Relaxed surfaces of Mn5Ge (Cmmm)

Miller indices refer to the conventional cell with roughly a = 3.8 Å, b = 10.0 Å, c = 3.7 Å. A slab's termination, or an adsorbate's site, needn't be the most stable one. Unless it was free, the lattice is the bulk crystal's, which may come from another functional.

A (131) slab (4 Ge and 20 Mn atoms, net moment 12 μB), relaxed in RPBE with the first 12 atoms held:
24
Lattice="5.3306 0 0 1.3268 6.6688 0 0 0 20.7407" pbc="T T F"
Ge 1.327 5.205 5.743
Mn 1.318 0.785 5.93
Mn 2.659 2.942 5.854
Mn 5.321 2.969 5.861
Mn 3.991 5.275 5.89
Mn 4.012 0.783 5.956
Mn 2.669 1.219 8.03
Mn 5.335 1.21 8.023
Ge 4 3.457 8.041
Mn 1.335 3.515 8.084
Mn 2.665 5.731 8.08
Mn 5.331 5.705 8.06
Ge 1.343 1.877 10.159
Mn 2.671 4.17 10.213
Mn 5.332 4.175 10.208
Mn 4.01 6.331 10.184
Mn 1.324 6.351 10.178
Mn 4.011 1.934 10.258
Mn 2.688 2.443 12.348
Mn 1.351 4.62 12.316
Mn 1.342 0.265 12.402
Mn 5.331 2.443 12.389
Mn 3.988 4.631 12.362
Ge 4.006 0.192 12.462
